Relaxed crystal structures

Mn5SiO12 (Cmmm), relaxed in r2SCAN+U:
{"group": "Cmmm", "cell": {"a": 18.469, "b": 6.174, "c": 2.84}, "sites": [["Si", "2a", 0, 0, 0], ["Mn", "4g", 0.3327, 0, 0], ["Mn", "4h", 0.1641, 0, 0.5], ["Mn", "2c", 0.5, 0, 0.5], ["O", "4g", 0.0969, 0, 0], ["O", "4g", 0.23, 0, 0], ["O", "4g", 0.4346, 0, 0], ["O", "4j", 0, 0.1848, 0.5], ["O", "8q", 0.3334, 0.1958, 0.5]]}

Mn3TeO6 (R3), relaxed in r2SCAN+U:
{"group": "R3", "cell": {"a": 5.364, "c": 14.066}, "sites": [["Mn", "3a", 0, 0, 0.36], ["Mn", "3a", 0, 0, 0.6332], ["Mn", "3a", 0, 0, 0.8523], ["Te", "3a", 0, 0, 0.1457], ["O", "9b", 0.2766, 0.9863, 0.233], ["O", "9b", 0.6581, 0.9535, 0.7414]]}

Mn5SiO12 (Cmmm), relaxed in r2SCAN:
{"group": "Cmmm", "cell": {"a": 18.494, "b": 6.177, "c": 2.819}, "sites": [["Si", "2a", 0, 0, 0], ["Mn", "4g", 0.3327, 0, 0], ["Mn", "4h", 0.1643, 0, 0.5], ["Mn", "2c", 0.5, 0, 0.5], ["O", "4g", 0.097, 0, 0], ["O", "4g", 0.23, 0, 0], ["O", "4g", 0.4346, 0, 0], ["O", "4j", 0, 0.1849, 0.5], ["O", "8q", 0.3333, 0.1957, 0.5]]}

Mn5GeO12 (Cmmm), relaxed in r2SCAN+U:
{"group": "Cmmm", "cell": {"a": 6.216, "b": 6.206, "c": 8.643}, "sites": [["Ge", "2a", 0, 0, 0], ["Mn", "4k", 0, 0, 0.3339], ["Mn", "4l", 0, 0.5, 0.1667], ["Mn", "2c", 0.5, 0, 0.5], ["O", "4g", 0.3057, 0, 0], ["O", "8o", 0.3052, 0, 0.3336], ["O", "8n", 0, 0.1938, 0.1658], ["O", "4j", 0, 0.1948, 0.5]]}

Mn5SiO12 (C2/m), relaxed in r2SCAN+U:
{"group": "C2/m", "cell": {"a": 8.388, "b": 6.152, "c": 6.792, "beta": 112.51}, "sites": [["Si", "2a", 0, 0, 0], ["Mn", "4i", 0.3304, 0, 0.3319], ["Mn", "4i", 0.3335, 0, 0.8367], ["Mn", "2c", 0, 0, 0.5], ["O", "4i", 0.0996, 0, 0.8028], ["O", "4i", 0.4347, 0, 0.1315], ["O", "4i", 0.7677, 0, 0.4614], ["O", "8j", 0.1568, 0.1891, 0.1571], ["O", "4h", 0, 0.3052, 0.5]]}

Mn5SiO12 (P-1), relaxed in r2SCAN+U:
{"group": "P-1", "cell": {"a": 5.194, "b": 4.364, "c": 7.162, "alpha": 90.1, "beta": 94.2, "gamma": 89.86}, "sites": [["Si", "1a", 0, 0, 0], ["Mn", "2i", 0.3303, -0.0014, 0.3311], ["Mn", "1e", 0.5, 0.5, 0], ["Mn", "2i", 0.8339, 0.5006, 0.3295], ["O", "2i", 0.2008, 0.2934, 0.9016], ["O", "2i", 0.5308, 0.3117, 0.2323], ["O", "2i", 0.8684, 0.3077, 0.5657], ["O", "2i", 0.2822, 0.811, 0.0931], ["O", "2i", 0.9708, 0.8123, 0.7804], ["O", "2i", 0.6324, 0.8088, 0.4342]]}
